Relaxed structures from a DFT study of these cases:
- Sn on Zn's site near the interface of amorphous Al2O3 on amorphous InGaZn4O7
- Sn on Zn's site with added H near the interface of amorphous Al2O3 on amorphous InGaZn4O7

They can include metastable forms and reference structures, such as a clean host or a free molecule. Learned potentials proposed many of the starting structures, and made any amorphous part.

A periodic cell (Al52Ga11In11O155SnZn43), relaxed in r2SCAN:
273
Lattice="11 0 0 0 11 0 0 0 25.5228" pbc="T T T"
Al 3.619 1.363 0.05
Zn 3.562 4.406 0.05
Zn 0.549 1.339 0.201
O 5.519 3.915 0.18
O 8.546 7.75 0.173
Al 10.676 4.583 0.353
Zn 2.231 6.982 0.395
Zn 10.502 7.908 0.439
Zn 5.077 8.639 0.395
Ga 6.639 0.504 0.521
O 6.992 9.733 0.593
In 7.546 5.811 0.677
O 3.199 8.853 0.798
Zn 8.613 2.31 1.429
O 2.981 5.604 1.443
O 6 7.198 1.437
O 3.947 1.883 1.705
O 10.416 1.558 1.828
O 6.87 1.371 2.125
O 7.748 3.982 2.072
O 10.842 4.47 2.142
O 0.867 7.602 2.082
In 7.738 8.447 2.128
In 5.688 3.194 2.285
Zn 4.452 6.513 2.388
Zn 1.344 5.696 2.584
O 8.687 6.595 2.563
Zn 2.35 8.899 2.639
Zn 10.713 10.891 2.791
Ga 3.042 0.951 3.049
O 9.534 9.358 2.95
O 1.663 10.683 3.018
Zn 0.329 2.772 3.165
O 4.857 4.872 3.33
Zn 10.476 7.674 3.518
In 8.943 4.813 3.639
O 3.786 7.906 3.615
O 6.947 9.58 3.658
Zn 6.315 0.61 3.842
O 2.156 2.433 3.797
O 4.406 10.972 3.79
O 5.468 2.496 4.39
O 1.941 5.459 4.443
Zn 5.244 8.964 4.431
Ga 8.647 10.012 4.605
O 10.197 3.359 4.705
In 3.413 3.84 4.684
O 10.278 0.16 4.781
Zn 5.733 5.757 4.83
O 0.921 8.364 4.822
O 9.951 6.298 5.031
Zn 2.601 7.289 5.067
Zn 1.012 10.31 5.216
O 7.666 0.439 5.349
O 7.557 5.011 5.266
O 6.358 7.391 5.554
Zn 4.318 0.574 5.66
In 0.373 4.819 5.752
O 8.921 8.638 5.806
Zn 9.439 1.578 5.898
Ga 8.129 6.853 5.905
O 2.463 0.258 6.109
O 4.66 4.657 6.092
In 6.458 3.241 6.172
O 5.029 9.771 6.192
O 1.85 3.587 6.635
In 10.76 7.945 6.588
O 3.283 7.714 6.81
Zn 6.63 10.805 6.893
O 5.408 1.468 7.032
Zn 1.538 1.646 6.975
O 8.22 2.483 7.124
Zn 5.376 8.159 7.23
Zn 2.899 9.619 7.322
O 0.58 6.168 7.421
O 0.817 9.514 7.387
O 10.723 1.482 7.56
O 8.749 6.859 7.718
Zn 4.715 5.131 7.966
O 6.273 4.035 8.212
Zn 2.358 6.791 8.193
O 6.743 9.599 8.387
Zn 9.745 2.864 8.527
Ga 2.017 3.802 8.511
O 5.631 6.763 8.517
Zn 4.255 1.186 8.576
Zn 0.084 10.832 8.582
O 2.532 2.05 8.8
Zn 7.031 2.337 8.761
Zn 7.335 5.601 8.846
Zn 10.277 5.712 8.945
O 3.864 10.289 8.887
O 3.133 5.128 9.076
In 8.323 8.481 9.106
O 8.834 4.449 9.346
O 0.444 4.004 9.418
O 9.536 10.094 9.598
O 2.374 7.687 9.842
O 5.745 1.368 9.902
O 8.608 2.014 10.047
Zn 5.684 10.218 10.048
O 1.148 10.913 10.232
O 10.453 7.12 10.266
O 7.561 7.048 10.394
Zn 5.565 7.274 10.379
In 2.85 9.574 10.637
Ga 8.562 0.315 10.716
In 2.12 1.651 10.927
Ga 8.456 3.652 11.1
Zn 3.528 5.118 11.123
Ga 1.103 7.222 11.051
O 3.672 3.144 11.183
O 4.771 8.827 11.22
Ga 5.42 2.47 11.337
Zn 10.763 9.845 11.321
O 7.213 10.271 11.27
O 6.64 3.88 11.352
Zn 0.417 4.383 11.387
O 3.531 0.284 11.704
Zn 8.975 6.923 11.737
O 9.613 4.916 11.867
O 4.979 6.147 11.911
O 1.21 8.768 12.043
O 9.742 0.274 12.121
O 0.659 2.603 12.11
O 1.736 5.749 12.059
O 9.408 8.616 12.657
Zn 6.443 5.226 12.835
O 8.492 2.566 12.857
Ga 10.166 1.812 13.002
Zn 4.776 7.848 12.952
Zn 7.781 9.637 13.004
O 5.682 1.554 13.092
Al 4.121 0.543 13.315
O 7.994 6.276 13.586
Zn 0.014 8.578 13.699
Sn 4.244 3.533 13.783
Zn 9.581 5.228 13.827
O 3.083 1.796 13.902
O 3.058 7.541 13.894
Al 1.982 6.133 13.998
Ga 7.178 2.352 14.133
O 6.351 8.395 14.09
Zn 1.378 2.714 14.188
O 2.464 4.451 14.331
O 0.27 6.694 14.314
O 4.215 10.063 14.325
O 0.103 1.227 14.417
O 10.534 3.791 14.487
O 6.558 4.075 14.526
O 7.239 10.703 14.603
O 1.246 9.647 14.815
Al 7.605 7.386 14.94
Al 2.876 8.958 14.929
Al 5.795 9.819 15.241
Al 0.35 10.988 15.562
O 7.839 1.899 15.825
O 9.066 7.852 15.844
O 4.329 3.058 15.922
Al 8.134 0.188 16.024
O 4.405 5.535 16.027
O 9.71 10.425 16.002
Al 6.085 4.895 16.071
O 1.938 6.077 16.127
Al 0.285 6.73 16.13
Al 10.741 3.812 16.197
Al 2.928 4.366 16.212
O 6.804 6.503 16.207
O 1.444 3.24 16.339
O 5.31 0.184 16.55
O 3.226 8.482 16.576
O 10.194 5.472 16.72
O 6.4 8.971 16.698
Al 9.746 8.963 16.998
O 0.916 0.529 17.054
Al 4.766 1.791 17.056
O 7.461 4.249 17.091
O 0.369 8.238 17.097
O 9.831 2.913 17.333
Al 3.493 6.447 17.385
Al 7.944 2.568 17.549
Al 1.581 1.985 17.602
Al 8.661 5.399 17.672
O 7.719 0.054 17.769
Al 6.427 7.503 17.785
Al 1.982 8.686 17.832
O 3.264 1.547 17.976
O 3.102 4.669 17.982
Al 6.066 10.281 17.984
O 6.084 2.425 18.121
O 5.032 6.558 18.397
O 7.789 6.642 18.587
O 2.457 7.217 18.631
O 9.471 9.447 18.692
O 2.24 10.058 18.867
O 1.071 2.923 19.003
O 5.945 8.842 19.069
O 8.723 1.935 19.151
Al 10.167 3.082 19.183
O 9.198 4.619 19.218
O 5.108 0.177 19.345
Al 8.921 0.162 19.264
Al 3.345 0.369 19.291
Al 2.503 4.176 19.548
Al 5.72 3.108 19.698
O 3.936 3.087 20.145
O 6.436 4.702 20.056
O 1.121 5.317 20.073
Al 5.175 5.945 20.051
Al 10 8.527 20.091
Al 8.141 5.664 20.212
O 0.728 8.426 20.164
O 10.675 0.281 20.272
Al 2.017 6.979 20.334
Al 1.185 10.16 20.439
O 9.318 7.025 20.504
O 3.564 5.579 20.638
Al 5.031 8.652 20.575
O 7.759 10.792 20.585
O 2.45 0.435 20.82
Al 6.119 0.351 20.89
O 10.502 3.045 21.008
O 3.305 8.347 20.991
O 5.944 2.086 21.134
O 5.853 7.16 21.175
Al 0.536 4.403 21.438
Al 10.748 1.436 21.703
O 9.541 9.213 21.679
O 5.296 9.988 21.672
Al 4.316 2.623 21.865
O 2.148 3.8 22.044
O 8.338 5.582 22.067
O 1.823 6.657 22.149
Al 9.026 7.322 22.226
Al 8.402 10.486 22.258
O 0.947 10.092 22.382
Al 3.273 5.342 22.511
Al 2.357 0.331 22.607
O 9.236 1.127 22.552
O 3.985 1.148 22.781
O 4.71 4.088 22.825
Al 2.967 8.077 22.762
O 6.829 0.336 23.002
O 1.079 1.628 22.958
O 10.76 4.858 22.979
O 7.615 7.979 23.001
Al 5.968 7.229 23.082
O 4.207 6.834 23.158
O 10.43 7.516 23.312
O 7.543 3.39 23.406
Al 8.942 4.597 23.36
Al 10.613 9.333 23.398
Al 5.066 10.565 23.402
O 3.255 9.854 23.502
Al 7.895 1.672 23.563
Al 0.814 6.371 23.676
Al 1.65 3.277 23.777
O 8.955 9.957 23.929
Al 6.034 4.235 24.011
O 2.275 5.102 24.099
O 5.741 8.873 24.111
O 6.532 5.898 24.214
O 1.936 7.874 24.244
Al 7.686 8.896 24.573
O 3.034 2.75 24.753
Al 2.118 9.58 25.028
O 5.044 0.419 25.098
O 0.397 3.171 25.108
O 9.062 4.731 25.143
O 0.295 9.554 25.11
O 8.008 1.484 25.287
O 0.334 6.151 25.44
O 2.175 0.336 25.502

A periodic cell (Al52Ga11In11O155SnZn43, charge +2), relaxed in r2SCAN:
273
Lattice="11 0 0 0 11 0 0 0 25.5228" pbc="T T T"
O 2.182 0.332 0.009
Zn 3.571 4.404 0.047
Al 3.622 1.365 0.052
Zn 0.552 1.335 0.191
O 5.53 3.922 0.176
O 8.553 7.752 0.178
Al 10.68 4.585 0.357
Zn 2.249 6.966 0.377
Zn 10.511 7.908 0.42
Zn 5.09 8.646 0.388
Ga 6.644 0.504 0.516
O 6.996 9.733 0.595
In 7.549 5.816 0.66
O 3.21 8.845 0.798
Zn 8.622 2.317 1.409
O 2.99 5.598 1.449
O 6.018 7.199 1.437
O 3.948 1.894 1.712
O 10.423 1.562 1.831
O 6.876 1.371 2.125
O 7.766 3.991 2.067
O 0.879 7.598 2.082
In 7.745 8.451 2.129
O 10.849 4.471 2.153
In 5.712 3.197 2.263
Zn 4.465 6.517 2.371
Zn 1.357 5.698 2.585
O 8.725 6.617 2.597
Zn 2.361 8.882 2.626
Zn 10.69 10.897 2.778
Ga 3.049 0.948 3.039
O 9.535 9.359 2.979
O 1.663 10.675 3.037
Zn 0.342 2.773 3.162
O 4.89 4.877 3.316
Zn 10.472 7.653 3.486
In 8.963 4.809 3.633
O 3.798 7.893 3.624
O 6.952 9.568 3.678
Zn 6.32 0.598 3.831
O 2.156 2.405 3.846
O 4.403 10.971 3.805
O 5.456 2.497 4.393
Zn 5.246 8.962 4.432
O 1.958 5.432 4.454
In 3.463 3.834 4.629
Ga 8.655 9.994 4.63
O 10.217 3.355 4.722
O 10.294 0.153 4.802
Zn 5.748 5.769 4.817
O 0.955 8.363 4.809
O 9.971 6.306 5.064
Zn 2.627 7.263 5.072
Zn 1.076 10.313 5.088
O 7.568 5.008 5.256
O 7.662 0.426 5.361
O 6.368 7.385 5.583
Zn 4.303 0.565 5.665
In 0.396 4.808 5.763
Zn 9.416 1.574 5.876
Ga 8.145 6.839 5.9
O 8.923 8.645 5.874
O 2.441 0.237 6.15
O 4.654 4.67 6.085
In 6.445 3.255 6.158
O 4.994 9.749 6.208
In 10.802 7.935 6.546
O 1.841 3.554 6.711
Zn 1.448 1.66 6.825
O 3.28 7.659 6.841
Zn 6.603 10.784 6.88
O 5.388 1.462 7.052
O 8.21 2.487 7.111
Zn 5.337 8.115 7.22
Zn 2.885 9.582 7.325
O 0.594 6.149 7.442
O 0.857 9.394 7.508
O 10.717 1.467 7.581
O 8.716 6.806 7.73
Zn 4.689 5.129 7.959
O 6.25 4.028 8.215
Zn 2.346 6.771 8.242
O 6.717 9.636 8.422
Zn 9.712 2.87 8.498
Zn 0.04 10.782 8.53
Zn 4.201 1.151 8.555
Ga 1.992 3.774 8.565
O 5.61 6.757 8.558
Zn 6.994 2.309 8.713
Zn 7.314 5.594 8.821
Zn 10.278 5.721 8.935
O 3.861 10.261 8.9
In 8.291 8.458 9.009
O 2.62 2.123 9.072
O 3.154 5.06 9.156
O 8.829 4.468 9.332
O 0.414 3.982 9.452
O 9.474 10.068 9.587
O 5.677 1.418 9.906
O 8.571 2.029 10.026
O 2.492 7.557 9.951
Zn 5.688 10.231 10.062
O 1.118 10.808 10.179
O 10.498 7.106 10.285
O 7.56 7.088 10.412
Zn 5.564 7.306 10.406
In 2.848 9.529 10.616
Ga 8.56 0.328 10.696
In 1.946 1.533 10.959
Ga 8.483 3.667 11.053
Zn 3.51 5.249 11.145
Ga 1.127 7.195 11.102
Ga 5.492 2.51 11.316
O 4.784 8.861 11.266
Zn 10.714 9.768 11.262
O 6.684 3.911 11.365
Zn 0.421 4.386 11.39
O 7.131 10.477 11.369
O 3.457 0.302 11.703
Zn 9.011 6.949 11.699
O 3.929 3.376 11.845
O 9.614 4.912 11.865
O 9.816 0.315 12.032
O 5.001 6.17 11.992
O 1.215 8.774 12.035
O 1.737 5.717 12.108
O 0.675 2.614 12.161
O 9.399 8.642 12.646
Zn 6.566 5.334 12.73
O 8.46 2.558 12.889
Ga 10.139 1.804 13.018
Zn 4.79 7.884 12.998
Zn 7.764 9.653 12.984
O 5.548 1.649 13.175
Al 4.036 0.445 13.317
O 8.021 6.236 13.64
Zn 0.033 8.617 13.675
Zn 9.695 5.293 13.803
Sn 4.255 3.254 13.911
O 3.061 7.526 13.897
O 3.025 1.661 14.028
Al 2.001 6.103 14.04
Ga 7.167 2.238 14.135
O 6.427 8.452 14.081
Zn 1.353 2.701 14.218
O 0.246 6.712 14.237
O 6.155 4.023 14.344
O 2.684 4.42 14.263
O 4.231 10.006 14.336
O 0.061 1.21 14.429
O 10.609 3.814 14.465
O 7.218 10.834 14.566
O 1.268 9.651 14.82
Al 7.636 7.4 14.947
Al 2.874 8.912 14.962
Al 5.833 9.855 15.249
Al 0.336 10.972 15.57
O 7.827 1.943 15.825
O 9.13 7.788 15.843
Al 8.14 0.221 16.032
O 4.332 3.038 15.963
Al 6.022 4.939 16.029
O 4.358 5.555 16.029
O 1.843 6.008 15.993
O 9.682 10.392 15.967
Al 0.196 6.76 16.065
Al 10.755 3.824 16.191
Al 2.907 4.395 16.218
O 6.728 6.546 16.152
O 1.466 3.227 16.298
O 5.318 0.187 16.553
O 3.219 8.401 16.598
O 10.176 5.463 16.687
O 6.512 9.019 16.683
O 7.452 4.274 16.943
Al 9.739 8.956 17.006
O 0.877 0.533 17.061
Al 4.78 1.778 17.12
O 0.37 8.238 17.075
O 9.824 2.921 17.306
Al 3.518 6.473 17.413
Al 1.577 1.978 17.595
Al 7.945 2.604 17.555
Al 8.645 5.399 17.631
O 7.732 0.116 17.767
Al 6.426 7.529 17.774
Al 1.958 8.665 17.86
O 3.255 1.54 17.977
O 3.072 4.7 17.967
Al 6.1 10.311 18.001
O 6.101 2.479 18.126
O 5.045 6.562 18.394
O 7.79 6.652 18.53
O 2.432 7.188 18.63
O 9.456 9.462 18.68
O 2.256 10.056 18.854
O 1.064 2.947 18.967
O 5.909 8.856 19.035
O 8.729 1.965 19.151
Al 10.173 3.098 19.175
O 9.161 4.614 19.171
O 5.129 0.22 19.332
Al 8.938 0.192 19.274
Al 3.354 0.365 19.299
Al 2.499 4.192 19.544
Al 5.724 3.13 19.719
O 6.444 4.727 20.045
O 3.935 3.105 20.126
O 1.112 5.314 20.079
Al 5.176 5.961 20.06
O 0.721 8.434 20.125
Al 9.99 8.54 20.079
Al 8.141 5.669 20.195
O 10.673 0.291 20.259
Al 2.008 6.975 20.342
Al 1.184 10.164 20.434
O 9.293 7.041 20.477
O 3.561 5.589 20.63
Al 5.019 8.667 20.569
O 7.758 10.803 20.573
O 2.444 0.443 20.811
Al 6.127 0.379 20.917
O 10.513 3.053 20.994
O 3.293 8.353 20.98
O 5.934 2.113 21.147
O 5.855 7.184 21.163
Al 0.549 4.398 21.45
Al 10.748 1.444 21.7
O 9.543 9.217 21.669
O 5.279 10.006 21.656
Al 4.284 2.642 21.864
O 2.168 3.792 22.046
O 8.36 5.579 22.049
O 1.821 6.659 22.149
Al 9.027 7.322 22.213
Al 8.404 10.489 22.25
O 0.949 10.089 22.364
O 9.234 1.132 22.54
Al 3.28 5.352 22.516
Al 2.354 0.334 22.602
O 3.977 1.157 22.774
O 4.711 4.104 22.819
Al 2.963 8.087 22.759
O 6.824 0.346 22.976
O 1.075 1.629 22.959
O 10.773 4.848 22.988
O 7.621 7.979 22.997
O 4.209 6.848 23.147
Al 5.97 7.242 23.079
O 10.431 7.516 23.303
O 7.548 3.397 23.401
Al 8.948 4.599 23.356
Al 10.614 9.336 23.39
Al 5.059 10.574 23.398
O 3.251 9.862 23.502
Al 7.894 1.679 23.553
Al 0.814 6.373 23.676
Al 1.652 3.279 23.785
O 8.955 9.963 23.921
Al 6.039 4.241 24
O 2.282 5.107 24.1
O 5.747 8.885 24.102
O 6.534 5.905 24.203
O 1.937 7.878 24.243
Al 7.693 8.897 24.569
O 3.039 2.75 24.753
Al 2.123 9.58 25.033
O 5.049 0.426 25.095
O 0.403 3.171 25.119
O 9.067 4.734 25.143
O 0.297 9.561 25.103
O 8.008 1.484 25.278
O 0.34 6.152 25.442

A periodic cell (Al52Ga11In11O155SnZn43), relaxed in r2SCAN:
273
Lattice="11 0 0 0 11 0 0 0 25.5228" pbc="T T T"
Al 3.613 1.361 0.033
Zn 3.552 4.396 0.058
Zn 0.542 1.334 0.222
O 5.505 3.903 0.163
O 8.546 7.75 0.167
Al 10.67 4.575 0.35
Zn 2.207 6.992 0.426
Zn 5.072 8.635 0.404
Ga 6.624 0.495 0.522
Zn 10.493 7.895 0.462
O 6.987 9.725 0.596
In 7.542 5.798 0.688
O 3.193 8.861 0.799
Zn 8.605 2.295 1.433
O 2.977 5.595 1.441
O 5.993 7.194 1.427
O 3.934 1.872 1.688
O 10.402 1.53 1.819
O 6.856 1.36 2.123
O 7.725 3.963 2.055
O 10.843 4.452 2.133
O 0.875 7.581 2.065
In 7.736 8.432 2.141
In 5.672 3.178 2.289
Zn 4.458 6.49 2.39
O 8.676 6.564 2.534
Zn 1.351 5.659 2.607
Zn 2.352 8.879 2.665
Zn 10.701 10.878 2.811
Ga 3.045 0.938 3.046
O 9.536 9.323 2.988
O 1.664 10.671 3.009
Zn 0.33 2.753 3.163
O 4.862 4.849 3.336
Zn 10.5 7.646 3.506
In 8.942 4.785 3.62
O 3.795 7.88 3.622
O 6.962 9.553 3.689
Zn 6.346 0.568 3.827
O 2.15 2.408 3.808
O 4.422 10.941 3.757
O 5.411 2.449 4.433
Zn 5.218 8.987 4.426
O 1.931 5.436 4.47
O 10.181 3.325 4.697
In 3.416 3.826 4.707
Ga 8.67 9.981 4.654
O 10.3 0.133 4.805
Zn 5.739 5.776 4.818
O 0.98 8.371 4.781
O 9.945 6.331 5.023
Zn 2.628 7.242 5.085
O 7.556 5 5.243
Zn 1.08 10.325 5.181
O 7.677 0.429 5.354
Zn 4.37 0.671 5.607
O 6.381 7.397 5.568
Zn 9.437 1.605 5.847
In 0.353 4.791 5.788
Ga 8.156 6.831 5.89
O 8.923 8.661 5.94
O 2.519 0.312 6.099
O 4.683 4.679 6.102
In 6.463 3.27 6.165
O 4.986 9.788 6.204
In 10.837 7.962 6.54
O 1.909 3.579 6.684
O 3.314 7.681 6.834
Zn 1.493 1.678 6.856
Zn 6.617 10.794 6.879
O 5.448 1.475 7.083
O 8.228 2.495 7.113
Zn 5.364 8.117 7.197
Zn 2.99 9.641 7.252
O 0.614 6.193 7.446
O 0.907 9.515 7.363
O 10.739 1.491 7.563
O 8.694 6.743 7.72
Zn 4.71 5.133 7.972
Zn 2.383 6.785 8.232
O 6.262 4.02 8.253
O 6.717 9.636 8.417
Zn 4.219 1.171 8.543
Zn 9.724 2.897 8.47
Ga 2.017 3.803 8.546
Zn 0.041 10.795 8.492
O 5.619 6.77 8.56
Zn 7.006 2.281 8.7
Zn 7.325 5.585 8.821
Zn 10.294 5.726 8.909
In 8.299 8.441 8.939
O 3.883 10.282 8.904
O 2.619 2.126 9.031
O 3.178 5.074 9.175
O 8.851 4.473 9.36
O 0.447 3.995 9.456
O 9.484 10.053 9.564
O 5.685 1.416 9.919
O 8.6 2.022 10.036
O 2.504 7.57 9.951
Zn 5.696 10.235 10.052
O 1.108 10.796 10.156
O 10.519 7.11 10.281
O 7.57 7.11 10.408
Zn 5.58 7.321 10.403
In 2.854 9.542 10.596
Ga 8.563 0.307 10.667
In 1.925 1.543 10.908
Ga 8.505 3.663 11.056
Zn 3.527 5.254 11.144
Ga 1.147 7.186 11.099
Zn 10.715 9.723 11.209
Ga 5.501 2.519 11.312
O 4.786 8.871 11.273
O 6.71 3.899 11.402
Zn 0.428 4.387 11.385
O 7.128 10.492 11.377
O 3.421 0.311 11.709
Zn 9.027 6.945 11.665
O 3.944 3.39 11.858
O 9.623 4.924 11.885
O 9.794 0.236 12.043
O 5.013 6.178 12.005
O 1.214 8.769 12.036
O 1.747 5.723 12.138
O 0.647 2.596 12.159
Zn 6.578 5.337 12.734
O 9.389 8.601 12.682
O 8.486 2.548 12.921
Ga 10.138 1.737 12.98
Zn 4.792 7.893 12.989
Zn 7.776 9.652 12.969
O 5.539 1.643 13.194
Al 4.012 0.462 13.313
O 8.008 6.221 13.687
Zn 0.043 8.626 13.666
Zn 9.698 5.321 13.808
Sn 4.26 3.258 13.913
O 3.073 7.537 13.919
O 3.005 1.678 14.037
Al 2.015 6.111 14.04
Ga 7.171 2.216 14.138
O 6.424 8.468 14.088
Zn 1.333 2.735 14.188
O 2.694 4.433 14.29
O 0.281 6.744 14.287
O 4.226 10.03 14.342
O 6.164 4.012 14.367
O 0.021 1.258 14.462
O 10.685 3.916 14.504
O 7.225 10.844 14.578
O 1.271 9.685 14.813
Al 7.627 7.414 14.953
Al 2.874 8.938 14.96
Al 5.829 9.868 15.243
Al 0.337 10.997 15.569
O 7.829 1.945 15.848
O 9.093 7.808 15.881
Al 8.142 0.226 16.044
O 4.319 3.025 15.972
Al 6.043 4.948 16.018
O 1.89 6.02 16.044
O 9.69 10.407 15.981
O 4.375 5.54 16.052
Al 0.251 6.764 16.098
Al 10.79 3.863 16.219
Al 2.932 4.373 16.233
O 6.718 6.563 16.165
O 1.482 3.23 16.324
O 5.319 0.199 16.561
O 3.217 8.434 16.6
O 10.211 5.5 16.747
O 6.466 9.021 16.688
O 7.472 4.298 16.942
Al 9.745 8.967 17.009
O 0.884 0.536 17.069
Al 4.782 1.783 17.128
O 0.379 8.261 17.078
O 9.836 2.954 17.31
Al 3.495 6.461 17.408
Al 7.957 2.634 17.549
Al 1.584 1.98 17.606
Al 8.656 5.425 17.643
O 7.73 0.084 17.776
Al 6.408 7.533 17.774
Al 1.968 8.683 17.86
O 3.259 1.539 17.994
O 3.082 4.687 17.99
Al 6.089 10.309 18.003
O 6.109 2.491 18.126
O 5.022 6.579 18.402
O 7.771 6.656 18.547
O 2.42 7.196 18.627
O 9.467 9.461 18.687
O 2.256 10.062 18.869
O 1.064 2.939 18.984
O 5.912 8.859 19.047
O 8.736 1.958 19.13
Al 10.171 3.103 19.174
O 9.144 4.614 19.181
O 5.13 0.225 19.343
Al 8.933 0.186 19.271
Al 3.356 0.369 19.318
Al 2.498 4.188 19.568
Al 5.72 3.126 19.721
O 6.43 4.725 20.043
O 3.935 3.09 20.136
O 1.098 5.32 20.071
Al 5.163 5.958 20.056
O 0.72 8.437 20.138
Al 9.99 8.537 20.086
Al 8.123 5.675 20.2
O 10.671 0.295 20.263
Al 2.001 6.977 20.34
Al 1.178 10.168 20.449
O 9.295 7.036 20.477
O 3.55 5.58 20.626
Al 5.019 8.656 20.572
O 7.76 10.805 20.573
O 2.443 0.436 20.826
Al 6.13 0.373 20.934
O 10.495 3.058 20.991
O 3.294 8.341 20.977
O 5.942 2.111 21.148
O 5.854 7.173 21.162
Al 0.529 4.409 21.445
Al 10.739 1.451 21.7
O 9.534 9.217 21.666
O 5.278 9.994 21.656
Al 4.296 2.63 21.87
O 2.15 3.798 22.022
O 8.342 5.583 22.046
O 1.815 6.657 22.143
Al 9.021 7.323 22.214
Al 8.404 10.488 22.252
O 0.935 10.093 22.376
O 9.226 1.135 22.54
Al 3.269 5.343 22.515
Al 2.344 0.333 22.622
O 3.979 1.145 22.769
O 4.705 4.1 22.808
Al 2.961 8.074 22.762
O 1.07 1.639 22.936
O 6.818 0.342 22.96
O 10.751 4.856 22.975
O 7.613 7.983 22.992
O 4.207 6.834 23.137
Al 5.967 7.232 23.086
O 10.43 7.514 23.288
O 7.533 3.393 23.389
Al 8.928 4.603 23.358
Al 10.608 9.327 23.407
Al 5.052 10.551 23.401
O 3.248 9.843 23.486
Al 7.883 1.677 23.557
Al 0.811 6.37 23.682
Al 1.643 3.277 23.776
O 8.948 9.961 23.919
Al 6.025 4.236 24.008
O 2.266 5.095 24.082
O 5.735 8.872 24.103
O 6.535 5.896 24.196
O 1.939 7.862 24.245
Al 7.687 8.892 24.578
O 3.04 2.75 24.727
Al 2.112 9.57 25.031
O 5.038 0.412 25.079
O 0.397 3.165 25.101
O 9.056 4.726 25.134
O 0.29 9.536 25.107
O 7.983 1.477 25.276
O 2.165 0.34 25.441
O 0.323 6.144 25.429
